Relaxed structures: R-3m Sb2Te3(0001) on Fm-3m Xe(111)

1 cell of Sb2Te3(0001) on 1 of Xe(111), with [2-1-10] along [10-1]; the film is strained by +1.1% and +1.1% in the plane and −1.3% along its normal. The learned potential PET-MAD placed the film on the substrate, for up to three pairs of terminations. DFT then relaxed up to 6 Å on each side of the interface, with the rest of the substrate held and the rest of the film rigid, and the same atoms of each slab alone.

The strained slab of R-3m Sb2Te3(0001) alone (6 Sb and 9 Te atoms), relaxed in r2SCAN+rVV10:
15
Lattice="4.3282 0 0 -2.1641 3.7483 0 0 0 40.96" pbc="T T F"
Te 1.959 0.991 6.615
Sb -0.206 2.243 8.286
Te 1.956 3.492 10.242
Sb 1.954 0.993 12.19
Te -0.21 2.243 13.869
Te 1.954 3.493 16.845
Sb 1.954 0.993 18.525
Te -0.21 2.243 20.477
Sb 1.954 3.492 22.431
Te 1.954 0.993 24.11
Te -0.21 2.243 27.086
Sb 1.954 3.492 28.766
Te 1.953 0.993 30.713
Sb -0.211 2.243 32.669
Te 1.956 3.493 34.345
